Relaxed structures from a DFT study of one H2 molecule in amorphous ZrO2

They can include metastable forms, forms that only their symmetry keeps from distorting, and reference structures, such as a clean host or a free molecule. Many lattices were held, and may come from another functional. Learned potentials proposed many of the starting structures, and made any amorphous part.

A cell of the film with one added H2 (2 H, 72 O and 36 Zr atoms), relaxed in r2SCAN+rVV10:
110
Lattice="10.782 -0.2417 0.271 -0.2384 11.3992 0.0377 0.2715 0.0354 10.8581" pbc="T T T"
Zr 9.639 2.389 0.257
O 2.538 5.71 0.336
Zr 7.779 9.174 0.347
Zr 3.791 1.035 0.631
O 3.287 3.027 0.595
Zr 0.273 10.768 0.555
O 9.837 6.036 0.824
O 4.98 7.644 0.92
O 7.582 7.27 1.005
O 5.567 4.628 1.095
Zr 0.678 5.075 1.112
Zr 2.758 7.634 1.347
O 5.618 1.859 1.369
O 1.559 9.366 1.351
O 9.555 9.189 1.464
O 6.667 10.302 1.825
O 9.369 0.979 2.017
O 10.03 3.504 2.023
O 1.225 0.361 2.143
O 0.914 6.89 2.079
O 3.774 10.996 2.073
Zr 7.295 0.989 2.215
Zr 6.17 6.279 2.157
Zr 3.853 4.08 2.328
O 3.802 6.171 2.547
Zr 9.749 7.402 2.58
O 1.829 4.371 2.779
O 8.086 5.861 3.014
O 3.373 8.612 3.148
Zr 5.124 9.971 3.163
O 7.295 2.789 3.3
Zr 1.886 10.176 3.283
O 4.172 2.638 3.597
O 5.817 7.793 3.598
O 0.261 8.926 3.589
Zr 8.804 4.109 3.731
Zr 10.608 0.971 3.769
O 6.302 0.334 3.886
O 5.4 4.943 3.891
O 1.575 2.124 4.124
O 8.594 8.163 4.17
Zr 3.959 6.872 4.437
O 10.342 5.34 4.623
O 8.876 11.195 4.633
O 10.03 2.662 4.664
Zr 1.137 4.111 4.736
O 3.296 10.884 4.688
Zr 5.71 3.025 4.795
O 0.672 11.171 4.779
O 5.767 9.682 5.211
O 2.522 5.821 5.41
Zr 7.003 7.952 5.37
Zr 9.906 9.424 5.415
Zr 7.383 -0.1 5.744
Zr 2.403 1.224 5.725
O 8.102 4.275 5.655
O 3.228 8.345 5.742
O 7.189 1.909 5.916
O 4.415 1.628 6.059
O 2.211 3.272 6.225
O 5.169 6.717 6.207
O 10.256 7.6 6.432
O 7.947 9.425 6.368
Zr 4.137 10.068 6.416
Zr 9.489 5.69 6.573
O 5.455 3.852 6.727
O 7.673 6.674 6.742
O 10.554 3.916 6.912
O 0.974 1.378 7.24
Zr 8.522 2.794 7.25
Zr 3.051 6.84 7.259
O 10.359 9.966 7.369
O 8.624 0.528 7.537
O 2.788 11.104 7.48
O 5.75 11.269 7.459
Zr 6.224 5.484 7.68
Zr 4.95 2.16 7.928
Zr 1.082 3.343 8.036
O 1.764 8.169 8.05
O 4.306 8.871 8.093
O 8.105 4.61 8.175
O 2.151 5.189 8.206
Zr 10.538 8.181 8.402
Zr 10.414 0.126 8.633
O 7.02 2.244 8.611
O 10.132 6.127 8.574
O 3.107 2.703 8.683
O 4.401 6.223 8.713
O 9.897 2.331 8.902
Zr 7.181 0.159 9.135
Zr 2.599 9.861 9.096
O 5.345 3.947 9.28
O 0.544 10.037 9.421
O 6.798 6.537 9.451
Zr 3.408 4.511 9.706
O 9.035 8.098 9.749
O 5.277 1.042 9.839
Zr 5.282 7.933 9.782
O 6.368 9.646 9.934
O 8.684 10.738 9.946
H 1.233 7.529 10.011
Zr 8.742 6 10.07
O 0.873 3.895 10.22
O 0.314 1.087 10.279
O 3.346 8.427 10.342
H 0.617 7.464 10.436
O 2.529 11.309 10.506
Zr 6.619 3.116 10.688
O 8.408 4.035 10.836
O 7.969 1.479 10.938

A cell of the film with one added H2 (2 H, 72 O and 36 Zr atoms), relaxed in r2SCAN+rVV10:
110
Lattice="10.782 -0.2417 0.271 -0.2384 11.3992 0.0377 0.2715 0.0354 10.8581" pbc="T T T"
O 2.54 5.723 0.325
Zr 7.755 9.188 0.354
Zr 3.782 1.029 0.627
O 3.293 3.026 0.598
Zr 0.269 10.782 0.551
O 9.935 6.121 0.712
O 5 7.605 0.92
O 7.621 7.277 1.012
O 5.567 4.62 1.103
Zr 0.68 5.096 1.08
O 1.55 9.355 1.337
O 5.616 1.848 1.377
Zr 2.766 7.624 1.363
O 9.542 9.223 1.444
O 6.686 10.303 1.869
O 9.389 0.995 2.004
O 10.02 3.544 1.992
O 1.253 0.374 2.126
O 0.924 6.884 2.092
O 3.776 10.99 2.071
Zr 7.306 0.99 2.222
Zr 6.188 6.269 2.158
Zr 3.856 4.076 2.337
Zr 9.766 7.428 2.523
O 3.801 6.161 2.573
O 1.829 4.363 2.765
O 8.135 5.854 2.968
O 3.381 8.614 3.158
Zr 5.126 9.982 3.184
O 7.311 2.781 3.304
Zr 1.898 10.183 3.267
O 4.177 2.646 3.621
O 5.825 7.788 3.589
O 0.265 8.941 3.552
Zr 8.82 4.11 3.725
Zr 10.629 0.974 3.755
O 6.298 0.343 3.903
O 5.447 4.938 3.882
O 1.597 2.116 4.123
O 8.605 8.155 4.13
Zr 3.954 6.886 4.459
O 9.123 -0.179 4.576
O 10.062 2.671 4.629
O 10.358 5.328 4.636
Zr 1.152 4.109 4.726
O 3.308 10.876 4.684
Zr 5.73 3.026 4.797
O 0.686 11.169 4.762
O 5.761 9.664 5.227
Zr 7.02 7.945 5.336
O 2.526 5.816 5.415
Zr 9.921 9.427 5.384
O 8.114 4.256 5.645
Zr 7.389 -0.104 5.741
Zr 2.4 1.22 5.733
O 3.176 8.346 5.767
O 7.183 1.903 5.929
O 4.417 1.593 6.088
O 2.217 3.263 6.226
O 5.171 6.733 6.202
O 7.994 9.436 6.295
O 10.258 7.604 6.413
Zr 4.115 10.074 6.427
Zr 9.502 5.679 6.559
O 5.453 3.856 6.724
O 7.68 6.649 6.704
O 10.551 3.9 6.912
O 0.957 1.378 7.231
Zr 8.518 2.795 7.257
Zr 3.016 6.848 7.287
O 10.372 9.975 7.348
O 8.617 0.525 7.537
O 2.729 11.059 7.482
O 5.767 11.203 7.474
Zr 6.217 5.487 7.681
Zr 4.942 2.176 7.938
H 6.37 8.705 7.894
Zr 1.079 3.333 8.033
H 6.955 8.269 8.07
O 4.212 8.857 8.103
O 8.099 4.609 8.167
O 2.152 5.169 8.198
O 1.691 8.07 8.194
Zr 10.487 8.189 8.386
Zr 10.4 0.121 8.624
O 7.016 2.244 8.618
O 10.121 6.134 8.559
O 3.103 2.694 8.689
O 4.391 6.232 8.708
O 9.887 2.333 8.905
Zr 2.551 9.814 9.113
Zr 7.161 0.167 9.151
O 5.336 3.95 9.279
O 0.494 10.011 9.438
O 6.77 6.471 9.498
Zr 3.4 4.51 9.705
O 8.934 8.115 9.677
O 5.266 1.064 9.839
Zr 5.28 7.937 9.791
O 8.657 10.735 9.934
Zr 8.746 6.003 10.062
O 6.292 9.709 10.055
O 0.887 3.886 10.208
O 0.308 1.085 10.261
O 3.355 8.412 10.369
O 2.523 11.297 10.495
Zr 6.612 3.122 10.697
O 8.407 4.048 10.837
O 7.968 1.489 10.949
Zr 9.91 2.432 11.108

A cell of the film with one added H2 (2 H, 72 O and 36 Zr atoms), relaxed in r2SCAN+rVV10:
110
Lattice="10.782 -0.2417 0.271 -0.2384 11.3992 0.0377 0.2715 0.0354 10.8581" pbc="T T T"
O 2.63 5.605 0.4
Zr 7.733 9.192 0.353
O 3.31 2.985 0.46
Zr 0.262 10.739 0.544
Zr 3.782 0.954 0.573
O 9.994 6.17 0.619
O 4.984 7.574 0.932
Zr 0.67 5.102 0.991
O 7.627 7.28 1.002
O 5.617 4.617 1.215
O 1.519 9.289 1.332
O 5.561 1.865 1.442
Zr 2.793 7.568 1.388
O 9.516 9.24 1.452
O 6.671 10.345 1.814
O 10.048 3.543 1.923
O 3.783 10.849 1.946
O 9.38 1.011 2.034
O 1.224 0.306 2.141
O 0.944 6.831 2.087
Zr 7.298 1.005 2.245
Zr 3.746 4.061 2.171
Zr 6.252 6.303 2.21
Zr 9.798 7.438 2.505
H 2.871 1.663 2.607
O 3.889 6.063 2.647
H 3.625 1.624 2.696
O 1.775 4.298 2.7
O 8.351 5.859 2.858
O 3.346 8.546 3.163
Zr 5.119 9.99 3.186
O 7.388 2.859 3.269
Zr 1.875 10.106 3.271
O 5.82 7.945 3.518
O 0.244 8.891 3.577
Zr 8.969 4.129 3.659
Zr 10.632 0.936 3.764
O 6.324 0.317 3.894
O 4.334 3.275 3.869
O 1.643 2.068 4.113
O 8.58 8.136 4.133
O 5.97 5.455 4.154
Zr 4.003 6.926 4.483
O 9.105 -0.174 4.616
O 10.132 2.67 4.597
O 3.311 10.846 4.591
Zr 1.224 4.094 4.715
O 10.421 5.301 4.682
Zr 6.045 3.491 4.805
O 0.656 11.12 4.772
Zr 6.976 7.942 5.333
O 5.724 9.683 5.256
O 2.58 5.81 5.395
Zr 9.87 9.395 5.397
O 8.107 4.242 5.576
Zr 7.354 -0.092 5.753
Zr 2.311 1.142 5.789
O 3.173 8.374 5.777
O 7.093 1.944 5.97
O 2.194 3.21 6.231
O 4.267 1.255 6.274
O 5.133 6.816 6.298
O 7.93 9.412 6.326
O 10.24 7.582 6.409
Zr 4.092 10.172 6.446
Zr 9.475 5.669 6.555
O 5.404 3.892 6.745
O 7.658 6.656 6.711
O 10.512 3.868 6.921
O 0.892 1.378 7.257
Zr 8.511 2.778 7.278
Zr 3.017 6.857 7.264
O 10.301 9.954 7.357
O 2.466 10.841 7.409
O 8.603 0.526 7.535
O 5.775 11.21 7.503
Zr 6.204 5.538 7.722
Zr 4.984 2.171 7.887
Zr 1.052 3.333 8.024
O 8.07 4.604 8.129
O 4.24 8.915 8.129
O 2.142 5.159 8.153
O 1.664 8.016 8.204
Zr 10.463 8.169 8.383
O 10.089 6.114 8.545
Zr 10.382 0.083 8.645
O 7.029 2.25 8.649
O 3.133 2.686 8.63
O 4.362 6.237 8.724
O 9.857 2.313 8.931
Zr 7.156 0.162 9.148
Zr 2.514 9.738 9.104
O 5.367 3.989 9.309
O 0.451 9.976 9.442
O 6.768 6.554 9.458
Zr 3.402 4.484 9.641
O 8.944 8.121 9.69
O 5.283 1.061 9.827
Zr 5.242 7.938 9.804
O 6.319 9.656 9.969
O 8.644 10.764 9.97
Zr 8.737 6.021 10.061
O 0.901 3.879 10.156
O 0.304 1.067 10.285
O 3.302 8.316 10.374
O 2.501 11.255 10.457
Zr 6.588 3.131 10.738
O 8.387 4.068 10.823
O 7.938 1.511 10.992
Zr 9.888 2.403 11.093

A cell of the film with one added H2 (2 H, 72 O and 36 Zr atoms), relaxed in r2SCAN+rVV10:
110
Lattice="10.782 -0.2417 0.271 -0.2384 11.3992 0.0377 0.2715 0.0354 10.8581" pbc="T T T"
Zr 9.634 2.413 0.258
O 2.538 5.732 0.303
Zr 7.76 9.169 0.342
O 3.41 3.056 0.544
Zr 3.818 1.029 0.615
Zr 0.261 10.726 0.563
O 9.943 6.171 0.717
O 4.994 7.64 0.921
H 1.197 2.271 1.008
O 7.581 7.249 0.958
O 5.604 4.644 1.102
Zr 0.663 5.124 1.057
O 5.631 1.85 1.373
Zr 2.775 7.62 1.353
O 1.537 9.313 1.357
O 9.523 9.199 1.48
H 1.279 2.561 1.689
O 6.664 10.314 1.823
O 9.373 1.053 2.049
O 9.951 3.642 1.962
O 0.94 6.866 2.119
O 3.765 10.996 2.071
O 1.157 0.234 2.201
Zr 7.304 0.999 2.222
Zr 6.191 6.295 2.158
Zr 3.881 4.09 2.321
O 3.815 6.167 2.554
Zr 9.792 7.42 2.58
O 1.841 4.356 2.745
O 8.135 5.894 2.983
O 3.386 8.605 3.156
Zr 5.122 9.986 3.167
O 7.291 2.797 3.306
Zr 1.877 10.132 3.313
O 4.175 2.648 3.593
O 5.824 7.8 3.593
O 0.263 8.894 3.617
Zr 8.802 4.125 3.718
Zr 10.603 0.937 3.79
O 6.303 0.339 3.894
O 5.429 4.944 3.887
O 1.587 2.086 4.106
O 8.597 8.177 4.168
Zr 3.956 6.877 4.448
O 10.064 2.687 4.589
O 10.351 5.34 4.634
Zr 1.144 4.103 4.699
O 3.296 10.875 4.691
O 8.867 11.191 4.651
Zr 5.716 3.024 4.793
O 0.672 11.14 4.82
O 5.754 9.679 5.217
O 2.527 5.812 5.398
Zr 7.005 7.956 5.363
Zr 9.899 9.416 5.435
Zr 2.395 1.209 5.732
O 8.107 4.262 5.65
Zr 7.369 -0.104 5.756
O 3.177 8.342 5.761
O 7.183 1.905 5.928
O 4.408 1.613 6.064
O 2.196 3.258 6.202
O 5.168 6.735 6.202
O 10.266 7.597 6.432
O 7.939 9.423 6.38
Zr 4.123 10.059 6.426
Zr 9.494 5.679 6.565
O 5.448 3.853 6.718
O 7.679 6.664 6.719
O 10.535 3.888 6.903
O 0.971 1.369 7.253
Zr 8.515 2.797 7.262
Zr 3.026 6.838 7.273
O 10.35 9.966 7.386
O 8.619 0.523 7.549
O 2.758 11.07 7.488
O 5.743 11.259 7.466
Zr 6.225 5.489 7.668
Zr 4.955 2.162 7.92
Zr 1.076 3.34 8.02
O 4.276 8.852 8.095
O 8.099 4.611 8.165
O 2.157 5.168 8.173
O 1.732 8.086 8.188
Zr 10.521 8.176 8.401
O 7.018 2.243 8.622
O 10.131 6.125 8.565
Zr 10.407 0.125 8.652
O 3.115 2.698 8.671
O 4.393 6.224 8.704
O 9.894 2.324 8.912
Zr 7.178 0.158 9.138
Zr 2.579 9.834 9.118
O 5.358 3.961 9.263
O 6.792 6.547 9.422
O 0.527 10.006 9.441
Zr 3.417 4.514 9.686
O 9.005 8.122 9.716
O 5.278 1.024 9.833
Zr 5.28 7.93 9.779
O 6.354 9.647 9.932
O 8.671 10.743 9.965
Zr 8.747 6.021 10.063
O 0.869 3.913 10.178
O 0.293 1.068 10.307
O 3.357 8.434 10.366
O 2.518 11.299 10.529
Zr 6.615 3.134 10.692
O 8.404 4.065 10.816
O 7.979 1.505 10.948

A cell of the film with one added H2 (2 H, 72 O and 36 Zr atoms), relaxed in r2SCAN+rVV10:
110
Lattice="10.782 -0.2417 0.271 -0.2384 11.3992 0.0377 0.2715 0.0354 10.8581" pbc="T T T"
Zr 9.581 2.387 0.265
O 2.487 5.71 0.349
Zr 7.691 9.18 0.322
Zr 0.217 10.778 0.547
Zr 3.727 1.035 0.621
O 3.218 3.025 0.615
O 9.85 6.073 0.696
O 4.969 7.635 0.928
O 5.498 4.64 1.096
Zr 0.616 5.093 1.089
O 7.61 7.304 1.094
O 1.52 9.377 1.327
O 5.555 1.868 1.375
Zr 2.704 7.636 1.359
O 9.473 9.241 1.414
O 6.601 10.308 1.819
O 9.316 0.995 2.023
O 9.976 3.525 2.022
O 0.812 6.927 2.015
O 1.184 0.385 2.125
O 3.716 11.02 2.082
Zr 7.236 0.991 2.216
Zr 6.133 6.272 2.175
Zr 3.792 4.091 2.341
Zr 9.622 7.435 2.477
O 3.728 6.182 2.577
O 1.769 4.397 2.805
O 8.073 5.822 2.984
O 3.333 8.645 3.143
Zr 5.068 9.974 3.167
O 7.248 2.784 3.309
Zr 1.834 10.202 3.258
O 0.127 9.027 3.476
O 4.111 2.657 3.617
O 5.75 7.77 3.615
Zr 8.771 4.088 3.736
Zr 10.559 0.954 3.77
O 6.239 0.337 3.889
O 5.378 4.943 3.876
H 1.427 7.037 3.885
O 1.534 2.099 4.133
O 8.521 8.122 4.156
Zr 3.879 6.879 4.469
H 1.574 7.409 4.516
O 10.325 5.292 4.65
O 8.81 11.192 4.62
O 9.99 2.637 4.678
O 3.235 10.867 4.704
Zr 5.66 3.031 4.799
Zr 1.098 4.06 4.758
O 0.617 11.16 4.777
O 5.701 9.674 5.21
Zr 6.937 7.939 5.383
Zr 9.835 9.41 5.383
O 2.639 5.687 5.559
Zr 7.321 -0.103 5.74
Zr 2.344 1.186 5.748
O 8.059 4.275 5.662
O 3.135 8.321 5.796
O 7.13 1.907 5.919
O 4.355 1.613 6.078
O 5.159 6.751 6.221
O 2.153 3.22 6.256
O 10.246 7.595 6.39
O 7.893 9.421 6.356
Zr 4.076 10.048 6.433
Zr 9.457 5.68 6.557
O 5.409 3.859 6.73
O 7.654 6.679 6.761
O 10.508 3.897 6.93
O 0.918 1.351 7.262
Zr 8.469 2.789 7.254
Zr 2.992 6.8 7.312
O 10.3 9.966 7.347
O 8.562 0.525 7.527
O 2.696 11.047 7.482
O 5.691 11.246 7.458
Zr 6.189 5.488 7.682
Zr 4.894 2.17 7.933
Zr 1.027 3.316 8.057
O 4.223 8.849 8.113
O 8.061 4.608 8.188
O 1.66 8.07 8.185
O 2.095 5.153 8.255
Zr 10.458 8.187 8.379
O 10.095 6.129 8.542
Zr 10.342 0.111 8.628
O 6.968 2.244 8.612
O 3.059 2.679 8.713
O 4.361 6.201 8.729
O 9.832 2.32 8.908
Zr 7.11 0.162 9.127
Zr 2.514 9.809 9.113
O 5.293 3.938 9.285
O 0.458 10.014 9.427
O 6.747 6.531 9.473
Zr 3.358 4.49 9.733
O 8.948 8.093 9.719
O 5.226 1.046 9.841
Zr 5.223 7.917 9.789
O 6.29 9.645 9.924
O 8.605 10.743 9.935
Zr 8.715 5.987 10.028
O 0.815 3.87 10.233
O 0.251 1.082 10.272
O 3.294 8.393 10.363
O 2.478 11.297 10.487
Zr 6.566 3.123 10.697
O 8.355 4.042 10.846
O 7.911 1.484 10.948

A cell of the film with one added H2 (2 H, 72 O and 36 Zr atoms), relaxed in r2SCAN+rVV10:
110
Lattice="10.782 -0.2417 0.271 -0.2384 11.3992 0.0377 0.2715 0.0354 10.8581" pbc="T T T"
O 2.574 5.748 0.316
Zr 7.806 9.201 0.334
Zr 3.831 1.047 0.628
O 3.334 3.043 0.591
Zr 0.299 10.79 0.555
O 9.992 6.132 0.694
O 5.047 7.667 0.927
O 7.661 7.305 1.025
O 5.607 4.653 1.093
Zr 0.723 5.112 1.076
O 1.58 9.371 1.341
O 5.664 1.877 1.366
Zr 2.789 7.645 1.359
O 9.572 9.235 1.457
O 6.7 10.322 1.822
O 9.42 1 2.009
O 10.096 3.526 2.005
O 1.275 0.377 2.136
Zr 6.208 6.312 2.122
O 0.951 6.901 2.093
O 3.813 11 2.069
Zr 7.34 1 2.211
Zr 3.895 4.086 2.344
O 3.846 6.193 2.546
Zr 9.78 7.421 2.532
O 1.879 4.393 2.777
O 8.246 5.793 2.847
O 3.4 8.627 3.16
Zr 5.163 9.982 3.169
O 7.339 2.793 3.306
Zr 1.918 10.189 3.276
O 4.197 2.606 3.584
O 5.846 7.812 3.598
O 0.274 8.956 3.557
Zr 8.884 4.078 3.716
Zr 10.655 0.97 3.765
O 6.335 0.352 3.886
O 5.393 4.9 3.862
O 1.615 2.134 4.121
O 8.616 8.103 4.196
Zr 3.989 6.896 4.443
H 7.417 6.163 4.454
O 10.388 5.333 4.637
O 8.906 11.197 4.607
O 10.079 2.655 4.671
Zr 1.187 4.134 4.733
O 3.327 10.891 4.692
Zr 5.732 2.993 4.788
O 0.707 11.178 4.771
H 6.863 5.927 4.91
O 5.796 9.703 5.225
O 2.563 5.834 5.416
Zr 7.016 7.979 5.438
Zr 9.938 9.422 5.404
Zr 7.426 -0.087 5.741
Zr 2.435 1.234 5.717
O 8.165 4.29 5.662
O 3.239 8.354 5.768
O 7.23 1.921 5.916
O 4.452 1.621 6.068
O 2.259 3.281 6.219
O 5.223 6.737 6.211
O 10.327 7.611 6.419
O 8.012 9.466 6.379
Zr 4.158 10.089 6.429
Zr 9.522 5.71 6.576
O 5.511 3.866 6.717
O 10.595 3.934 6.919
O 7.734 6.762 6.891
O 1.006 1.395 7.227
Zr 8.567 2.81 7.248
Zr 3.068 6.853 7.285
O 10.426 9.983 7.354
O 8.667 0.547 7.53
O 2.785 11.082 7.489
O 5.787 11.276 7.462
Zr 6.273 5.498 7.714
Zr 4.996 2.184 7.928
Zr 1.124 3.351 8.027
O 4.315 8.868 8.097
O 8.148 4.618 8.189
O 2.202 5.182 8.197
O 1.762 8.096 8.189
Zr 10.552 8.198 8.393
Zr 10.453 0.136 8.621
O 7.065 2.261 8.613
O 10.183 6.143 8.562
O 3.155 2.708 8.68
O 4.438 6.236 8.714
O 9.938 2.345 8.901
Zr 7.214 0.178 9.128
Zr 2.61 9.843 9.118
O 5.386 3.961 9.28
O 0.556 10.028 9.438
O 6.816 6.52 9.513
Zr 3.445 4.515 9.709
O 9.037 8.12 9.718
O 5.319 1.06 9.839
Zr 5.317 7.944 9.783
O 6.396 9.662 9.924
O 8.717 10.761 9.938
Zr 8.805 6.019 10.056
O 0.935 3.9 10.205
O 0.359 1.099 10.263
O 3.398 8.441 10.37
O 2.566 11.315 10.505
Zr 6.671 3.14 10.691
O 8.464 4.061 10.846
O 8.017 1.504 10.941
Zr 9.961 2.439 11.105

A cell of the film with one added H2 (2 H, 72 O and 36 Zr atoms), relaxed in r2SCAN+rVV10:
110
Lattice="10.8604 0.1515 -0.11 0.1508 10.7587 0.045 -0.1126 0.0447 11.4632" pbc="T T T"
O 10.184 8.799 0.185
O 2.036 2.878 0.32
Zr 8.175 9.244 0.258
O 10.063 3.053 0.414
O 0.206 0.555 0.456
Zr 10.332 5.074 0.46
Zr 6.924 5.77 0.54
Zr 3.541 7.536 0.772
O 6.701 10.382 1.115
O 6.118 3.834 1.197
O 7.749 7.592 1.288
Zr 4.699 10.591 1.364
O 1.781 8.98 1.591
Zr 0.948 1.92 1.723
O 8.581 4.917 1.803
O 10.56 6.727 1.854
O 9.062 10.273 1.859
O 2.816 6.247 2.102
O 2.765 0.737 2.157
Zr 10.639 8.908 2.303
O 0.403 4.031 2.404
O 4.341 8.694 2.441
O 6.204 6.124 2.671
Zr 7.435 0.418 2.919
O 5.385 1.07 2.873
O 10.223 1.782 2.989
O 7.632 2.482 3.035
Zr 8.536 6.564 3.115
Zr 6.112 3.969 3.25
Zr 1.285 5.757 3.225
Zr 9.406 3.561 3.412
O 4.222 3.569 3.602
Zr 2.51 9.116 3.628
O 9.282 8.359 3.661
Zr 3.64 1.683 3.801
O 6.715 9.455 3.824
O 0.751 10.212 3.779
O 1.079 7.68 3.863
Zr 5.499 7.711 4.064
O 1.713 2.346 4.205
O 7.84 4.802 4.203
O 10.181 5.635 4.291
O 3.732 10.435 4.647
O 8.799 10.882 4.686
O 7.431 7.15 4.806
O 3.562 7.749 4.833
Zr 10.548 0.915 4.925
O 1.919 5.217 5.13
O 9.676 2.815 5.312
O 5.243 6.003 5.291
Zr 8.13 9.033 5.359
O 6.262 3.501 5.529
H 1.392 8.992 5.806
O 3.768 1.9 5.929
Zr 2.105 3.283 6.028
Zr 7.069 5.392 6.027
H 2.075 9.189 6.039
O 5.801 8.793 6.145
Zr 10.745 6.21 6.199
O 9.811 8.016 6.251
Zr 3.457 6.334 6.353
Zr 4.674 10.491 6.443
O 0.822 1.736 6.634
O 6.078 0.978 6.682
O 10.719 10.424 6.823
O 3.689 4.332 6.904
O 9.041 5.002 6.884
Zr 5.244 2.905 7.094
O 1.612 6.846 7.187
O 0.738 4.301 7.282
O 7.988 9.699 7.297
Zr 9.957 3.19 7.41
O 7.573 6.946 7.416
O 3.09 10.399 7.684
O 6.261 4.672 7.897
O 8.766 1.62 7.968
O 4.585 7.052 7.98
Zr 9.82 8.994 8.141
Zr 1.07 0.388 8.212
Zr 6.343 8.233 8.266
Zr 7.224 0.552 8.525
O 2.947 2.05 8.65
O 10.065 6.884 8.589
O 5.476 10.081 8.604
O 5.694 1.928 8.962
Zr 8.237 5.586 9.002
O 0.901 8.757 8.995
O 0.4 2.244 9.164
O 9.138 3.808 9.248
O 2.846 5.441 9.251
Zr 1.235 6.672 9.268
Zr 4.913 5.526 9.46
O 10.338 10.711 9.515
Zr 3.885 0.409 9.575
O 7.905 9.349 9.65
O 6.581 6.91 9.803
Zr 2.193 3.518 9.959
O 1.987 0.127 10.092
Zr 9.688 1.866 10.319
O 4.294 3.73 10.252
O 6.752 4.524 10.338
O 7.673 1.385 10.534
O 0.642 5.043 10.466
O 8.737 6.04 10.936
O 1.922 7.605 10.94
Zr 5.979 2.728 10.952
Zr 0.917 9.549 11.031
O 4.537 1.292 11.32
O 4.094 9.445 11.254
O 4.803 6.334 11.438

A cell of the film with one added H2 (2 H, 72 O and 36 Zr atoms), relaxed in r2SCAN+rVV10:
110
Lattice="10.8604 0.1515 -0.11 0.1508 10.7587 0.045 -0.1126 0.0447 11.4632" pbc="T T T"
O 4.894 6.287 -0.018
O 1.959 2.782 0.18
O 10.145 8.815 0.201
Zr 8.134 9.264 0.304
O 0.152 0.547 0.429
O 10.046 3.065 0.402
Zr 10.333 5.083 0.459
Zr 6.914 5.76 0.545
Zr 3.563 7.595 0.766
H 3.388 3.987 1.109
O 6.137 3.811 1.209
O 6.704 10.462 1.162
O 7.707 7.587 1.297
Zr 4.702 10.641 1.391
H 3.644 4.594 1.454
O 1.766 9.014 1.581
Zr 0.926 1.914 1.671
O 8.592 4.928 1.801
O 10.58 6.746 1.855
O 9.058 10.303 1.897
O 2.764 0.822 2.117
O 2.858 6.493 2.293
Zr 10.618 8.934 2.328
O 0.458 4.044 2.372
O 4.366 8.751 2.46
O 6.179 6.104 2.678
O 5.366 1.089 2.929
Zr 7.439 0.438 2.965
O 10.227 1.789 2.968
O 7.636 2.491 3.059
Zr 8.517 6.566 3.118
Zr 1.272 5.792 3.24
Zr 6.096 3.952 3.276
Zr 9.41 3.571 3.407
O 9.231 8.369 3.643
Zr 2.512 9.046 3.606
O 4.208 3.567 3.695
Zr 3.598 1.679 3.822
O 6.698 9.469 3.839
O 0.785 10.207 3.774
O 1.024 7.698 3.94
Zr 5.483 7.706 4.08
O 7.83 4.804 4.201
O 1.667 2.315 4.26
O 10.175 5.623 4.267
O 3.639 10.435 4.651
O 8.826 10.874 4.724
O 7.408 7.148 4.803
Zr 10.607 0.932 4.892
O 3.553 7.808 4.928
O 1.879 5.221 5.156
O 9.685 2.825 5.292
O 5.219 6.008 5.303
Zr 8.082 9.041 5.377
O 6.276 3.492 5.536
O 3.759 1.878 5.952
Zr 7.059 5.394 6.033
Zr 2.101 3.285 6.052
O 5.86 8.806 6.149
Zr 10.762 6.186 6.188
O 9.781 7.977 6.167
Zr 3.45 6.348 6.406
Zr 4.649 10.463 6.43
O 6.079 0.945 6.668
O 0.789 1.752 6.65
O 10.903 10.343 6.726
O 3.695 4.322 6.905
O 9.038 4.995 6.866
Zr 5.25 2.877 7.084
O 1.59 6.899 7.174
O 0.746 4.301 7.324
Zr 9.938 3.175 7.394
O 7.548 6.925 7.427
O 8.06 9.632 7.396
O 3.072 10.376 7.678
O 8.757 1.603 7.938
O 6.255 4.656 7.9
O 4.596 7.07 7.996
Zr 9.993 8.98 7.958
Zr 1.111 0.405 8.216
Zr 6.37 8.249 8.319
Zr 7.215 0.533 8.546
O 10.097 6.878 8.524
O 5.421 10.076 8.538
O 2.906 2.013 8.612
O 5.662 1.89 8.96
Zr 8.238 5.581 8.996
O 0.952 8.748 9.026
O 0.384 2.244 9.149
O 9.129 3.803 9.234
O 2.848 5.453 9.193
Zr 1.243 6.665 9.278
Zr 4.914 5.521 9.455
O 10.317 10.689 9.457
Zr 3.889 0.39 9.576
O 6.588 6.888 9.816
O 7.599 9.458 9.796
Zr 2.167 3.508 9.871
O 1.991 0.108 10.109
O 4.276 3.719 10.207
Zr 9.683 1.866 10.302
O 6.742 4.519 10.342
O 7.668 1.444 10.514
O 0.649 5.049 10.466
Zr 5.974 2.727 10.945
O 8.74 6.043 10.927
O 1.914 7.582 10.976
Zr 0.878 9.54 11.027
O 4.525 1.302 11.316
O 4.13 9.451 11.275
